NbFeBC (P4/nmm)

This crystal was modelled from HfFeBC (P4/nmm; itself a constructed crystal) by replacing Hf by Nb.

We optimised the atoms and lattice with plane-wave PBEsol in VASP, keeping the symmetry. We then ran the hybrid HSE06 (VASP) on the result.

Computing times, on virtual CPUs of a shared Intel Xeon server
Method | k-points | One run
PBEsol (VASP) | 11×11×5 | not given
MS2 (GPAW) | 11×11×5 | 4.6 min on 4 CPUs
HSE06 (VASP) | 10×10×4 | not given
PBEsol+DMFT (w2dynamics) | 14×14×6 | not given
One run is the wall time to compute the 8-atom cell from scratch, at fixed geometry with those k-points, plus any analysis of its bands, orbitals and charges, which differs between methods. HSE06 (VASP) takes its exact exchange from every second k-point along each axis. DMFT's k-points and times are for primitive cells, which can have fewer atoms, and one run covers its bands and all the iterations of its loop.

The formation energy's elemental references include diamond-cubic C. The anisotropy is the energy with the spins across an axis, as a mean over such directions, less that with them along it. Here that axis is the crystal's main axis of symmetry. It is the spin-orbit part alone, with no dipolar or shape energy, for a perfectly ordered crystal at 0 K, from the magnetic force theorem on a finer k-mesh than the one listed (in the first method, 20×20×9). In tests on 17 metals, PBEsol gave the measured sign for 16, but came within a factor of two for only 10. HSE06 tends to make a metal's bands too wide and its moments too large, so a GGA is often nearer to measurement. Bulk NbFeBC was computed with parallel spins. At its relaxed geometry under PBEsol, the lower of two antiparallel starts ends within 15 meV per magnetic atom, so the true order is left open.

The crystal is tetragonal (P4/nmm). Its primitive cell in fractional coordinates:
a, b, c = 3.226, 3.226, 7.457 Å; α, β, γ = 90°, 90°, 90°
B 0.5 0 0.8256
B 0 0.5 0.1744
C 0.5 0 0.6197
C 0 0.5 0.3803
Fe 0 0 0
Fe 0.5 0.5 0
Nb 0.5 0 0.3313
Nb 0 0.5 0.6687

At 0 K, the machine-learned potential MACE-MPA-0 finds no imaginary vibration in a supercell of 32 atoms.

Method | Formation energy (eV/atom) | Spin moment per atom (μB) | Volume per atom (Å³) | Magnetocrystalline anisotropy (positive for an easy axis), in meV/atom
PBEsol | −0.322 | 0.38 | 9.70 | 0.091
HSE06 | n/a | 0.54 | n/a | n/a

It has no band gap in PBEsol, and the states at the Fermi level are mainly Fe d and Nb d. It has none in HSE06 either. LDA in the program GPAW has no result, as it didn't converge within the allowed steps. Dynamical mean-field theory (PBEsol+DMFT in w2dynamics; U = 6.6 eV and J = 0.82 eV on Fe d; U = 3 eV and J = 0.48 eV on Nb d) describes the paramagnet at 600 K. Such results depend on U and J. The paramagnet is a metal whose quasiparticles are damped, so its mass enhancement is rough. It has a mass enhancement of 2.0 and unscreened d moments of up to 0.9 μB.